Relaxed structures: MoS2 on BiTeCl

In the stack, the two sheets are strained by up to about 3% to share a cell.

The stack (Bi4Cl4Mo7S14Te4), relaxed in r2SCAN+rVV10:
33
Lattice="8.447 0 0 -4.2235 7.3153 0 0 0 23.8085" pbc="T T F"
Te 2.112 1.219 6.992
Te 6.336 1.219 6.992
Te 0 4.877 6.992
Te 4.222 4.878 6.992
Bi 4.223 -0.001 8.767
Bi 8.446 0 8.764
Bi -2.11 3.656 8.768
Bi 2.112 3.66 8.768
Cl -0.007 2.443 10.397
Cl 4.225 2.44 10.405
Cl -2.103 6.097 10.388
Cl 2.109 6.09 10.4
S 3.927 0.863 13.7
S 0.919 1.908 13.706
S 6.344 2.959 13.697
S 3.326 4.003 13.699
S 0.308 5.046 13.696
S -2.712 6.093 13.714
S 2.727 7.14 13.705
Mo 5.74 1.216 15.25
Mo -0.292 3.305 15.249
Mo 0.31 0.171 15.259
Mo 2.725 2.259 15.252
Mo 5.136 4.349 15.253
Mo 2.12 5.396 15.251
Mo -0.897 6.439 15.253
S 3.931 0.866 16.802
S 0.915 1.914 16.805
S 6.345 2.957 16.8
S 3.327 4 16.802
S 0.309 5.046 16.801
S -2.707 6.09 16.806
S 2.722 7.139 16.803
